Relaxed structures from a DFT study of one NH3 molecule in amorphous SiBCN with 8% H (modelled as Si28B24N54C8H10)

They can include metastable forms, forms that only their symmetry keeps from distorting, and reference structures, such as a clean host or a free molecule. Many lattices were held, and may come from another functional. Learned potentials proposed many of the starting structures, and made any amorphous part.

A cell of the film with one added NH3 (24 B, 8 C, 13 H, 55 N and 28 Si atoms), relaxed in r2SCAN+rVV10:
128
Lattice="10.8707 -0.2289 -0.0519 -0.2231 10.5665 0.1916 -0.0563 0.1841 11.2328" pbc="T T T"
H 7.131 0.107 0.167
H 8.892 4.227 0.166
N 10.806 -0.028 0.422
H 1.082 7.393 0.389
Si 4.981 7.061 0.531
N 2.232 1.002 0.706
N 3.276 4.29 0.71
H 2.54 3.603 0.81
Si 8.481 2.091 0.883
N 9.204 3.638 0.94
H 10.388 7.267 0.885
B 0.848 1.18 1.054
H 0.361 6.087 1.064
N 0.44 7.101 1.126
N 6.676 7.323 1.067
N 8.701 8.853 1.141
B 9.355 10.183 1.262
Si 5.674 2.959 1.615
N 3.852 6.785 1.726
N 8.997 0.701 1.793
N 6.967 1.915 1.756
N 4.172 10.103 1.787
Si 3.264 0.798 2.057
N 0.585 2.09 2.117
Si 3.91 5.087 2.133
B 9.297 4.231 2.267
Si 7.077 5.92 2.304
Si 7.566 8.404 2.417
C 5.772 4.581 2.549
N 4.324 2.149 2.587
N 8.675 5.44 2.636
Si 7.624 0.787 2.843
H 1.046 7.727 2.891
N 6.748 9.765 2.977
B 0.473 3.129 3.113
B 0.632 1.069 3.209
Si 5.046 9.625 3.212
N 10.039 3.503 3.276
Si 3.214 7.147 3.268
C 2.05 0.472 3.503
N 2.811 5.372 3.455
N 1.805 8.033 3.535
C 7.356 7.154 3.71
N 4.555 8.135 3.882
N 10.48 0.865 4.162
B 8.508 6.054 4.189
N 5.198 0.186 4.282
N 7.902 1.733 4.28
Si 4.745 1.798 4.282
B 2.313 1.833 4.401
Si 9.5 2.332 4.386
C 1.48 3.128 4.373
B 2.485 4.365 4.525
Si 6.219 4.463 4.513
Si 1.579 9.369 4.548
Si 5.84 7.362 4.717
N 9.733 6.582 4.943
N 5.222 5.796 4.975
H 10.452 5.854 4.962
N 7.818 4.942 5.062
N -0.041 9.451 5.213
B 0.106 0.29 5.343
N 3.389 1.741 5.374
C 5.76 2.853 5.371
H 5.05 10.287 5.382
B 7.095 1.978 5.495
N 3.265 4.467 5.71
B 0.656 2.523 5.765
B 4.035 5.717 5.752
N 10.167 2.79 5.926
Si 10.171 7.869 5.989
N 2.534 9.342 5.993
N 6.089 8.028 6.341
Si 2.836 0.422 6.358
C 0.977 1.08 6.478
B 7.944 5.098 6.532
Si 4.297 3.421 6.589
N 7.752 1.406 6.666
B 7.486 7.658 6.687
C 3.692 6.73 6.845
N 8.651 8.52 6.786
N 0.676 7.531 7.033
Si 2.383 7.976 7.093
Si 9.095 2.495 7.197
B 5.032 7.47 7.158
N 7.639 6.337 7.292
N 8.124 3.918 7.4
N 5.219 4.641 7.537
H 0.507 6.627 7.481
N 3.934 0.186 7.678
B 7.205 1.099 7.962
N 3.541 2.741 8.031
Si 0.344 0.708 8.231
Si 6.61 3.937 8.245
B 4.279 5.696 8.168
Si 8.584 9.215 8.396
Si 4.555 1.483 8.631
N 9.93 1.687 8.568
N 5.183 7.109 8.632
N 7.999 0.111 8.7
C 6.274 2.118 8.719
N 2.934 8.565 8.71
N 10.194 9.56 8.782
B 2.744 10.026 8.768
Si 6.968 6.62 8.885
H -0.034 9 8.899
B 2.937 3.647 9.007
N 1.822 0.264 9.141
N 3.381 5.015 9.294
B 4.153 8.071 9.342
B 8.769 1.198 9.376
N 6.953 5.056 9.601
N 7.778 8.039 9.555
N 2.04 2.935 9.876
N 4.178 0.85 10.226
B 6.713 2.393 10.203
Si 2.499 1.318 10.302
N 8.075 1.944 10.462
H 1.505 3.476 10.547
B 5.987 4.737 10.623
B 3.723 5.063 10.708
N 4.436 8.498 10.697
N 5.017 5.734 11.035
N 5.908 3.358 11.078
Si 7.416 8.676 11.144
N 6.357 10.039 11.255
Si 4.659 10.123 11.347
H 0.094 10.266 11.286

A cell of the film with one added NH3 (24 B, 8 C, 13 H, 55 N and 28 Si atoms), relaxed in r2SCAN+rVV10:
128
Lattice="10.8707 -0.2289 -0.0519 -0.2231 10.5665 0.1916 -0.0563 0.1841 11.2328" pbc="T T T"
H 8.879 4.281 0.042
H 7.127 0.147 0.069
N 10.801 0.005 0.279
Si 4.989 7.105 0.369
N 2.227 1.058 0.549
N 3.31 4.314 0.553
Si 8.468 2.141 0.745
H 2.562 3.641 0.658
N 9.179 3.69 0.819
B 0.84 1.216 0.9
N 6.681 7.361 0.909
N 8.7 8.896 1.005
B 9.349 10.226 1.121
Si 5.662 3 1.462
N 8.985 0.746 1.646
N 6.947 1.945 1.603
N 3.86 6.825 1.555
N 4.165 10.146 1.628
Si 3.258 0.839 1.897
N 0.564 2.11 1.969
Si 3.923 5.12 1.984
B 9.3 4.292 2.137
Si 7.077 5.96 2.146
Si 7.555 8.446 2.262
N 4.313 2.189 2.436
C 5.782 4.619 2.396
N 8.682 5.506 2.51
Si 7.608 0.826 2.695
N 6.737 9.802 2.825
B 0.481 3.145 2.967
B 0.622 1.088 3.057
N 10.059 3.561 3.139
Si 3.195 7.159 3.086
H 0.895 7.629 3.057
Si 5.033 9.67 3.056
C 2.042 0.476 3.332
N 2.828 5.413 3.275
N 1.764 8.028 3.409
C 7.311 7.201 3.548
N 4.505 8.188 3.724
N 10.458 0.881 4.01
N 5.218 0.238 4.122
Si 4.738 1.844 4.133
N 7.904 1.785 4.124
B 8.444 6.134 4.062
B 2.322 1.836 4.221
Si 9.506 2.365 4.228
C 1.482 3.091 4.215
H 0.402 5.634 4.242
Si 6.191 4.511 4.36
Si 1.576 9.403 4.402
B 2.27 4.536 4.478
Si 5.795 7.41 4.558
N 5.196 5.843 4.828
N 7.787 5.007 4.923
N 9.624 6.669 4.897
N 1.058 5.418 4.996
N -0.058 9.475 5.041
B 0.091 0.317 5.185
N 3.384 1.748 5.209
C 5.763 2.892 5.222
H 5.084 10.342 5.222
B 7.097 2.029 5.339
H 9.936 5.839 5.397
H 1.297 6.303 5.446
B 0.658 2.506 5.588
N 3.276 4.483 5.582
B 4.011 5.738 5.615
H 0.519 4.867 5.671
N 10.179 2.834 5.774
N 2.522 9.378 5.848
Si 10.113 7.986 5.896
Si 2.834 0.461 6.209
N 6.062 8.08 6.178
C 0.962 1.09 6.326
Si 4.307 3.475 6.433
B 7.896 5.159 6.393
N 7.755 1.463 6.514
B 7.458 7.732 6.543
C 3.661 6.778 6.698
N 8.61 8.621 6.677
Si 9.091 2.549 7.045
B 5.007 7.521 7.001
N 0.632 7.647 6.951
Si 2.377 8.048 6.981
N 7.629 6.409 7.148
N 8.123 3.978 7.249
N 5.227 4.697 7.391
N 3.933 0.23 7.529
H 0.417 6.875 7.59
B 7.205 1.161 7.813
N 3.552 2.785 7.878
B 4.273 5.742 8.017
Si 0.335 0.756 8.088
Si 6.61 3.99 8.104
Si 8.561 9.285 8.289
N 9.928 1.749 8.416
Si 4.559 1.53 8.478
N 5.172 7.162 8.474
N 7.991 0.182 8.563
C 6.275 2.174 8.572
N 2.927 8.623 8.579
B 2.744 10.086 8.631
Si 6.955 6.679 8.742
N 10.172 9.626 8.675
B 2.943 3.693 8.847
H -0.055 9.078 8.854
N 1.816 0.321 8.989
N 3.382 5.062 9.139
B 8.769 1.264 9.235
B 4.155 8.122 9.194
N 7.763 8.095 9.416
N 6.965 5.111 9.454
N 2.039 2.988 9.717
N 4.174 0.891 10.069
Si 2.497 1.374 10.148
B 6.716 2.444 10.056
N 8.08 2.008 10.318
H 1.519 3.536 10.393
B 5.996 4.786 10.473
N 4.454 8.548 10.54
B 3.733 5.104 10.553
N 5.913 3.407 10.927
N 5.025 5.781 10.869
Si 7.42 8.723 11.009
N 6.362 10.09 11.117
Si 4.663 10.171 11.194
H 0.084 10.289 11.151

A cell of the film with one added NH3 (24 B, 8 C, 13 H, 55 N and 28 Si atoms), relaxed in r2SCAN+rVV10:
128
Lattice="10.9012 0.1096 -0.1954 0.1128 10.5023 0.195 -0.1975 0.1943 11.1791" pbc="T T T"
N 1.042 0.58 -0.004
B 2.417 1.24 0.04
N 5.044 3.934 0.108
B 7.38 7.056 0.089
Si 7.805 2.001 0.205
N 0.292 7.456 0.248
N 7.635 3.713 0.282
Si 3.382 3.771 0.503
H 8.517 4.158 0.541
B 9.873 7.241 0.649
N 10.82 3.084 0.696
B 1.655 7.612 0.803
Si 9.999 1.498 0.933
Si 3.53 9.666 0.885
N 2.733 2.293 1.006
N 7.04 6.057 1.067
N 5.224 9.79 1.138
Si 6.34 4.499 1.155
B 6.144 8.677 1.173
B 1.126 10.501 1.566
N 3.164 4.877 1.72
N 10.651 0.171 1.817
N 8.503 1.755 1.786
B 1.893 5.505 1.912
N 9.558 6.831 2.03
N 1.992 6.971 2.028
B 0.358 3.436 2.187
N 0.699 4.858 2.278
N 6.927 8.279 2.342
C 2.53 10.376 2.309
Si 7.855 6.79 2.391
Si 2.369 1.871 2.602
C 5.686 4.286 2.981
Si 10.713 6.03 3.15
H 6.932 8.964 3.095
B 8.417 1.93 3.199
Si 3.867 4.459 3.179
Si 10.692 0.8 3.422
C 0.613 2.354 3.364
N 3.445 2.745 3.597
Si 2.343 7.073 3.694
N 7.7 5.829 3.769
N 7.78 3.007 3.995
B 6.34 5.311 3.999
Si 2.878 9.963 4.047
N 9.05 0.89 4.062
Si 6.062 2.702 4.228
N 0.7 7.162 4.2
N 3.092 5.602 4.256
N 3.299 8.349 4.265
Si 8.516 4.451 4.499
C 10.295 4.714 4.51
N 1.231 10.383 4.637
N 6.436 0.922 4.732
N 3.865 0.334 4.914
H 4.021 8.113 4.94
B 7.973 0.463 4.998
B 3.414 2.972 5.046
H 9.403 7.033 5.044
Si 0.547 3.113 5.131
B 5.286 0.208 5.37
N 5.925 5.514 5.353
N 4.822 3.285 5.482
B 0.728 9.625 5.599
N 2.193 3.516 5.693
B 0.532 7.265 5.678
H 3.306 0.243 5.781
Si 2.585 5.214 5.914
N 9.998 6.869 5.869
B 4.957 4.646 5.986
B 9.906 5.331 5.992
N 8.281 4.924 6.228
N 1.625 6.564 6.386
N 7.655 7.811 6.436
N 0.016 2.037 6.534
Si 7.065 6.207 6.482
C 8.567 10.216 6.523
C 0.261 8.807 6.589
Si 9.396 8.318 6.814
N 5.552 9.919 6.804
N 4.008 5.258 6.897
Si 9.59 1.083 6.969
C 10.351 4.473 7.242
Si 7.138 9.295 7.224
N 8.512 2.413 7.266
B 8.798 3.922 7.395
H 7.56 2.144 7.526
B 0.023 2.966 7.728
H 2.488 0.791 7.783
B 1.59 6.63 7.788
N 2.716 10.277 7.914
N 6.223 6.093 8.031
Si 4.52 6.336 8.144
Si 1.099 9.48 8.116
Si 4.367 9.671 8.094
N 1.629 5.298 8.361
N 4.143 8.018 8.4
B 0.198 5.021 8.526
N 10.74 10.731 8.474
H 6.687 6.777 8.638
N 9.548 7.853 8.563
H 7.234 4.704 8.746
N 8.203 4.35 8.781
C 1.401 7.768 8.853
N 7.294 8.799 8.925
N 0.136 2.671 9.233
H 8.812 5.057 9.246
H 8.225 3.546 9.405
B 8.473 8.126 9.446
B 2.456 5.14 9.488
N 5.288 10.108 9.495
N 3.628 6.001 9.61
Si 10.572 1.228 9.667
N 10.587 5.473 9.684
Si 3.017 7.666 9.732
Si -0.061 7.14 9.773
B 6.231 9.054 9.83
H 4.941 4.574 10.373
Si 0.329 3.869 10.546
N 2.035 4.26 10.5
N 9.048 1.45 10.584
Si 4.956 0.522 10.698
N 3.265 0.707 10.659
N 8.538 7.566 10.845
N 6.078 1.755 10.866
H 5.532 2.662 10.949
N 6.174 8.256 11.035
N 2.642 8.458 11.267

A cell of the film with one added NH3 (24 B, 8 C, 13 H, 55 N and 28 Si atoms), relaxed in r2SCAN+rVV10:
128
Lattice="10.9012 0.1096 -0.1954 0.1128 10.5023 0.195 -0.1975 0.1943 11.1791" pbc="T T T"
N 1.07 0.589 0.016
B 2.437 1.264 0.053
Si 7.852 2.053 0.082
N 5.035 3.918 0.137
B 7.419 7.08 0.091
N 7.614 3.751 0.164
H 8.487 4.262 0.292
N 0.308 7.463 0.251
Si 3.357 3.821 0.488
N 10.8 3.085 0.705
B 9.892 7.275 0.665
B 1.661 7.63 0.808
Si 9.986 1.487 0.937
Si 3.529 9.671 0.88
N 2.743 2.322 1.014
Si 6.351 4.546 1.13
N 7.107 6.069 1.054
N 5.229 9.786 1.127
B 6.144 8.665 1.169
B 1.142 10.518 1.588
N 8.473 1.75 1.737
N 3.15 4.95 1.682
N 10.66 0.178 1.831
H 5.017 2.084 1.844
B 1.872 5.545 1.913
N 9.576 6.867 2.046
N 1.957 7.015 2.056
H 6.365 1.186 2.172
B 0.327 3.457 2.189
N 0.689 4.874 2.287
N 6.917 8.279 2.348
C 2.546 10.4 2.329
Si 7.874 6.808 2.395
N 5.541 1.628 2.596
Si 2.311 1.937 2.602
H 4.971 0.843 2.91
C 5.675 4.438 2.961
H 6.891 8.935 3.126
B 8.424 1.937 3.165
Si 3.864 4.55 3.152
Si 10.713 6.053 3.166
Si 10.682 0.81 3.438
C 0.573 2.37 3.369
N 3.347 2.87 3.557
Si 2.323 7.114 3.716
N 7.712 5.873 3.79
N 7.749 3.027 3.892
B 6.326 5.394 4.006
N 9.046 0.913 4.068
Si 6.017 2.703 4.058
Si 2.887 9.997 4.079
N 0.683 7.182 4.23
N 3.08 5.648 4.258
N 3.29 8.381 4.294
Si 8.491 4.455 4.442
C 10.276 4.716 4.523
N 1.241 10.424 4.667
N 3.931 0.38 4.886
N 6.521 0.905 4.857
B 7.973 0.468 5.046
B 3.387 3.03 5.004
H 3.997 8.132 4.981
Si 0.538 3.124 5.133
H 9.393 7.038 5.08
B 5.361 0.207 5.425
N 4.807 3.292 5.397
N 5.925 5.545 5.377
B 0.74 9.646 5.618
H 3.357 0.44 5.743
N 2.17 3.54 5.699
B 0.528 7.274 5.708
Si 2.589 5.233 5.912
N 9.992 6.862 5.902
B 4.962 4.636 5.961
B 9.884 5.334 5.998
N 8.266 4.878 6.218
N 1.631 6.573 6.397
N 7.661 7.776 6.496
N 0.026 2.023 6.561
Si 7.053 6.168 6.558
C 0.271 8.803 6.59
C 8.589 10.207 6.564
Si 9.402 8.314 6.848
N 5.553 9.866 6.82
N 4.008 5.226 6.896
Si 9.611 1.066 7.031
B 8.863 3.837 7.155
H 7.499 2.208 7.271
C 10.286 4.436 7.267
Si 7.146 9.271 7.256
N 8.484 2.456 7.365
H 2.514 0.747 7.817
B 0.057 2.945 7.764
B 1.578 6.612 7.798
N 2.722 10.233 7.923
N 6.238 5.909 8.082
Si 1.109 9.45 8.125
Si 4.364 9.606 8.087
Si 4.546 6.258 8.179
N 1.571 5.272 8.353
N 4.164 7.954 8.407
B 0.131 5.013 8.544
N 10.765 10.721 8.498
N 9.567 7.879 8.585
H 6.802 6.246 8.862
C 1.401 7.745 8.867
N 7.314 8.822 8.952
N 0.155 2.659 9.235
B 2.409 5.112 9.476
B 8.492 8.156 9.465
N 5.262 10.062 9.49
N 3.594 5.953 9.613
Si 10.611 1.219 9.686
N 10.537 5.469 9.691
Si 3.023 7.629 9.732
Si -0.069 7.124 9.788
B 6.231 9.032 9.832
H 5.041 4.316 10.338
N 1.987 4.252 10.5
N 9.087 1.435 10.568
Si 0.276 3.88 10.552
Si 4.968 0.502 10.664
N 3.284 0.731 10.67
N 6.111 1.725 10.828
H 5.557 2.612 10.928
N 8.566 7.624 10.868
N 6.179 8.242 11.04
N 2.657 8.452 11.269

A cell of the film with one added NH3 (24 B, 8 C, 13 H, 55 N and 28 Si atoms), relaxed in r2SCAN+rVV10:
128
Lattice="10.9012 0.1096 -0.1954 0.1128 10.5023 0.195 -0.1975 0.1943 11.1791" pbc="T T T"
B 2.391 1.248 0.065
Si 7.782 2.042 0.132
B 7.349 7.071 0.113
N 2.806 8.235 0.132
N 7.598 3.75 0.181
N 5.018 3.912 0.17
H 8.478 4.243 0.322
N 0.242 7.479 0.251
Si 3.349 3.772 0.513
N 10.761 3.038 0.731
B 9.835 7.266 0.666
B 1.601 7.585 0.804
Si 3.492 9.674 0.851
Si 9.915 1.471 0.962
N 2.704 2.297 1.032
N 7.027 6.067 1.104
N 5.176 9.795 1.131
Si 6.342 4.503 1.159
B 6.097 8.683 1.173
B 1.082 10.512 1.542
N 10.617 0.16 1.825
N 8.429 1.773 1.781
N 3.129 4.828 1.772
B 1.826 5.415 1.904
N 1.865 6.866 1.999
N 9.543 6.866 2.064
B 0.293 3.382 2.221
C 2.48 10.421 2.247
N 0.632 4.795 2.302
Si 7.833 6.819 2.417
N 6.873 8.291 2.369
Si 2.316 1.879 2.613
C 5.691 4.282 3.022
H 6.93 9.019 3.078
B 8.422 1.939 3.194
Si 3.863 4.413 3.215
Si 10.717 6.054 3.15
Si 10.717 0.755 3.439
C 0.589 2.324 3.407
N 3.413 2.695 3.65
Si 2.332 6.998 3.628
H 4.505 0.813 3.678
N 7.688 5.861 3.803
H 4.387 8.071 3.889
N 3.389 8.266 3.884
Si 2.926 9.883 3.882
N 7.836 3.04 4.009
N 9.076 0.89 4.063
B 6.335 5.326 4.055
N 0.73 7.174 4.229
Si 6.127 2.74 4.288
N 3.081 5.57 4.28
N 4.227 0.156 4.41
Si 8.541 4.497 4.474
C 10.315 4.744 4.55
N 1.309 10.295 4.614
N 6.536 0.994 4.805
B 8.015 0.489 5.017
B 3.399 2.981 5.092
H 9.394 7.058 5.076
Si 0.539 3.105 5.158
B 5.388 0.155 5.335
N 5.933 5.516 5.416
N 4.813 3.293 5.511
B 0.756 9.627 5.625
N 2.177 3.519 5.733
B 0.534 7.272 5.707
N 9.996 6.896 5.898
H 4.119 8.371 5.86
B 4.955 4.648 6.044
Si 2.587 5.214 5.952
B 9.902 5.359 6.021
H 3.058 9.618 6.042
N 8.283 4.915 6.241
N 1.615 6.558 6.428
N 7.637 7.797 6.515
N 3.435 8.786 6.482
C 8.575 10.228 6.547
N -0.001 2.025 6.576
Si 7.059 6.181 6.6
H 2.693 8.082 6.58
C 0.281 8.838 6.639
N 5.589 9.983 6.828
N 4.002 5.277 6.941
Si 9.39 8.334 6.864
Si 9.582 1.076 7.042
B 8.856 3.85 7.171
H 7.472 2.232 7.335
C 10.281 4.441 7.281
Si 7.128 9.321 7.277
N 8.462 2.475 7.382
B 0.039 2.943 7.783
B 1.545 6.581 7.842
Si 4.265 9.548 8.031
N 6.256 5.847 8.12
Si 1.071 9.488 8.224
Si 4.569 6.23 8.291
N 2.65 10.287 8.255
N 1.556 5.239 8.38
N 10.67 10.723 8.531
B 0.112 4.994 8.578
N 4.302 7.912 8.636
N 9.534 7.872 8.596
H 2.551 0.502 8.791
H 6.849 6.091 8.915
C 1.39 7.723 8.895
N 7.287 8.843 8.966
N 0.106 2.66 9.256
B 2.376 5.084 9.521
B 8.446 8.148 9.474
N 5.226 10.085 9.467
Si 10.799 7.224 9.604
Si 10.528 1.229 9.706
N 10.51 5.457 9.718
N 3.563 5.899 9.677
Si 3.028 7.599 9.797
B 6.167 9.039 9.822
H 5.047 4.274 10.371
N 9.014 1.43 10.598
Si 0.234 3.863 10.589
N 1.942 4.248 10.56
Si 4.934 0.504 10.651
N 3.241 0.743 10.651
N 6.052 1.733 10.876
N 8.504 7.585 10.874
H 5.479 2.589 11.088
N 6.135 8.252 11.054
N 0.818 0.77 11.165

A cell of the film with one added NH3 (24 B, 8 C, 13 H, 55 N and 28 Si atoms), relaxed in r2SCAN+rVV10:
128
Lattice="10.9012 0.1096 -0.1954 0.1128 10.5023 0.195 -0.1975 0.1943 11.1791" pbc="T T T"
H 5.675 2.41 -0.035
N 1.006 0.533 0.051
B 2.39 1.175 0.124
B 7.353 7.052 0.131
Si 7.788 2.033 0.178
N 7.598 3.739 0.184
N 5.012 3.926 0.175
N 0.212 7.518 0.224
N 2.805 8.179 0.199
H 8.478 4.237 0.312
Si 3.35 3.735 0.543
N 10.776 3.006 0.738
B 9.83 7.274 0.655
B 1.558 7.561 0.797
Si 9.931 1.442 0.982
N 2.704 2.262 1.066
N 7.044 6.053 1.121
Si 3.498 9.579 1.056
Si 6.345 4.494 1.165
B 6.129 8.66 1.245
N 5.198 9.754 1.241
B 1.08 10.476 1.626
N 8.451 1.784 1.81
N 3.127 4.838 1.773
B 1.796 5.36 1.891
N 1.672 6.806 2.004
N 9.572 6.875 2.055
N 10.706 10.633 2.065
B 0.293 3.333 2.242
N 0.624 4.731 2.313
Si 7.874 6.797 2.427
N 6.934 8.271 2.403
C 2.457 10.388 2.397
Si 2.328 1.807 2.661
C 5.692 4.281 3.027
Si 10.81 6.111 3.104
H 6.976 8.976 3.136
B 8.423 1.945 3.223
Si 3.86 4.409 3.219
N 3.582 8.218 3.334
C 0.583 2.306 3.43
Si 10.697 0.752 3.474
Si 2.394 7.014 3.54
H 4.616 0.633 3.557
N 3.412 2.696 3.667
H 4.486 7.928 3.716
N 7.707 5.851 3.811
N 7.838 3.05 4.034
N 9.052 0.895 4.099
B 6.349 5.323 4.05
Si 2.963 9.711 4.077
N 0.806 7.229 4.249
Si 6.126 2.749 4.312
N 3.086 5.594 4.278
N 4.289 0.124 4.378
Si 8.573 4.502 4.481
C 10.347 4.769 4.558
N 1.243 10.346 4.683
N 6.534 1.014 4.869
H 9.409 7.048 5.049
B 8.003 0.507 5.059
B 3.403 2.994 5.1
Si 0.542 3.113 5.161
B 5.371 0.169 5.344
N 5.938 5.527 5.407
N 4.813 3.311 5.529
N 2.181 3.53 5.747
B 0.541 7.3 5.721
N 3.124 8.82 5.748
B 0.677 9.675 5.664
H 4.118 8.596 5.828
Si 2.577 5.23 5.938
N 10 6.906 5.882
B 4.952 4.673 6.04
B 9.927 5.371 6.026
H 2.608 7.95 5.984
N 8.293 4.93 6.255
N 1.614 6.569 6.446
N 7.634 7.817 6.491
H 2.915 9.491 6.513
N 0.01 2.034 6.609
Si 7.061 6.197 6.581
C 8.55 10.246 6.594
C 0.259 8.822 6.661
N 3.995 5.314 6.923
Si 9.382 8.339 6.859
N 5.51 9.941 6.852
Si 9.578 1.095 7.075
B 8.868 3.874 7.191
H 7.48 2.261 7.349
C 10.296 4.457 7.304
Si 7.108 9.305 7.284
N 8.47 2.499 7.408
B 0.045 2.95 7.816
H 2.466 0.797 7.87
B 1.56 6.607 7.857
N 6.226 5.947 8.1
N 2.692 10.282 8.081
Si 4.538 6.318 8.237
Si 1.059 9.476 8.223
Si 4.373 9.696 8.22
N 1.571 5.271 8.411
N 4.151 8.021 8.502
N 10.697 10.728 8.55
B 0.133 5.001 8.602
N 9.514 7.843 8.583
H 6.806 6.226 8.891
C 1.378 7.747 8.915
N 7.269 8.812 8.973
N 0.119 2.65 9.288
B 2.409 5.115 9.539
B 8.435 8.114 9.468
Si 10.782 7.222 9.602
N 5.304 10.137 9.584
Si 10.546 1.212 9.75
N 10.533 5.453 9.746
N 3.586 5.974 9.654
Si 2.994 7.637 9.812
B 6.226 9.062 9.898
H 5.026 4.298 10.374
N 9.01 1.403 10.621
Si 0.263 3.854 10.614
N 1.983 4.247 10.561
Si 4.914 0.491 10.818
N 3.229 0.622 10.768
N 8.497 7.56 10.865
N 6.033 1.723 11.005
N 6.151 8.252 11.097

A cell of the film with one added NH3 (24 B, 8 C, 13 H, 55 N and 28 Si atoms), relaxed in r2SCAN+rVV10:
128
Lattice="10.9703 0.2068 0.0665 0.2069 11.0566 -0.1775 0.0675 -0.1808 11.4606" pbc="T T T"
H 2.271 0.337 0.026
Si 3.712 2.115 0.005
B 9.965 6.777 0.05
B 4.787 7.296 0.044
Si 7.429 6.951 0.083
H 7.733 10.563 0.414
N 8.948 4.249 0.593
N 1.931 6.028 0.61
N 6.896 2.026 0.846
Si 3.285 4.961 0.786
N 4.76 5.918 0.766
B 10.223 4.808 1.109
Si 7.911 3.234 1.402
N 10.415 6.3 1.37
B 5.977 5.448 1.468
N 0.092 3.547 1.569
B 0.873 6.069 1.63
N 4.109 2.075 1.686
C 7.161 6.339 1.72
Si 5.723 2.27 2.071
B 1.4 3.327 2.051
N 6.283 4.013 2.131
N 2.767 4.201 2.26
N 1.846 2.195 2.69
N 8.901 2.596 2.667
H 1.492 1.254 2.752
B 3.249 2.725 2.821
B 10.09 3.455 2.752
H 4.375 9.842 2.755
H 9.335 7.238 2.87
H 6.554 4.313 3.093
N 1.226 5.85 3.051
B 2.626 5.409 3.202
N 4.537 10.676 3.32
Si 7.126 6.673 3.426
H 8.601 8.663 3.369
C 6.226 1.453 3.642
N 8.715 7.671 3.602
B 5.976 11.013 3.562
N 10.226 4.405 3.79
Si 8.066 1.793 3.974
B 0.549 4.93 3.966
N 5.618 7.394 4.008
N 3.736 2.992 4.244
N 3.571 5.671 4.261
N 6.693 10.031 4.349
N 8.654 0.255 4.52
N 7.419 5.263 4.457
H 9.185 7.594 4.511
B 4.769 6.353 4.73
B 3.993 10.579 4.683
Si 4.942 2.039 4.94
Si 8.911 4.521 4.871
H 9.519 0.394 5.045
Si 5.536 8.822 4.97
B 7.944 10.415 5.036
N 1.307 4.437 5.125
N 3.774 9.263 5.237
N 8.28 2.924 5.26
Si 3.032 4.24 5.269
N 4.039 0.7 5.706
Si 6.496 4.81 5.947
N 9.818 5.551 5.993
N 5.309 6.015 6.025
C 5.852 3.023 6.182
H 7.902 8.062 6.205
B 7.313 2.48 6.312
Si 0.194 4.367 6.43
N 8.282 9.926 6.354
N 7.579 7.187 6.598
H 9.156 10.31 6.711
C 5.71 8.712 6.787
N 10.442 3.079 6.981
N 3.321 4.093 6.998
B 6.087 7.141 6.98
Si 3.93 9.074 7.002
B 3.672 0.678 7.087
Si 8.77 6.208 7.207
N 7.92 1.847 7.447
C 7.717 4.72 7.506
H 0.703 1.024 7.639
Si 4.689 3.157 7.62
Si 7.052 9.624 7.585
N 3.261 10.62 7.64
Si 8.876 3.245 7.765
N 4.075 1.612 8.104
C 0.982 4.714 8.091
B 2.545 4.779 8.073
N 3.476 7.89 8.187
N 6.349 0.127 8.325
N 5.646 6.53 8.357
N 9.718 7.033 8.375
B 7.252 1.234 8.547
Si 0.212 2.938 8.503
B 4.238 6.633 8.542
N 0.943 1.34 8.586
Si 6.562 5.177 8.902
Si 11.06 6.252 9.118
N 7.594 8.891 9.082
Si 4.861 0.375 9.159
C 5.401 3.766 9.223
Si 2.037 0.202 9.276
N 9.615 3.365 9.322
C 3.321 5.496 9.289
Si 9.114 8.256 9.502
N 10.413 9.41 9.487
H 10.208 10.403 9.541
B 0.8 8.77 9.616
Si 3.497 8.826 9.675
N 1.938 9.657 9.698
N 4.867 9.865 9.749
N 1.032 7.321 9.772
N 7.305 1.82 9.879
B 6.037 2.517 9.884
B 4.078 4.265 9.887
N 7.559 5.446 10.282
Si 9.027 4.521 10.426
Si 6.4 9.264 10.353
N 10.398 5.557 10.529
Si 2.362 6.561 10.535
N 5.198 1.458 10.559
N 2.57 0.888 10.812
N 3.488 3.578 11.042
N 3.618 7.685 10.959
B 6.72 0.99 11.118
N 9.024 7.6 11.169
N 6.114 7.774 11.198
N 7.029 10.584 11.242
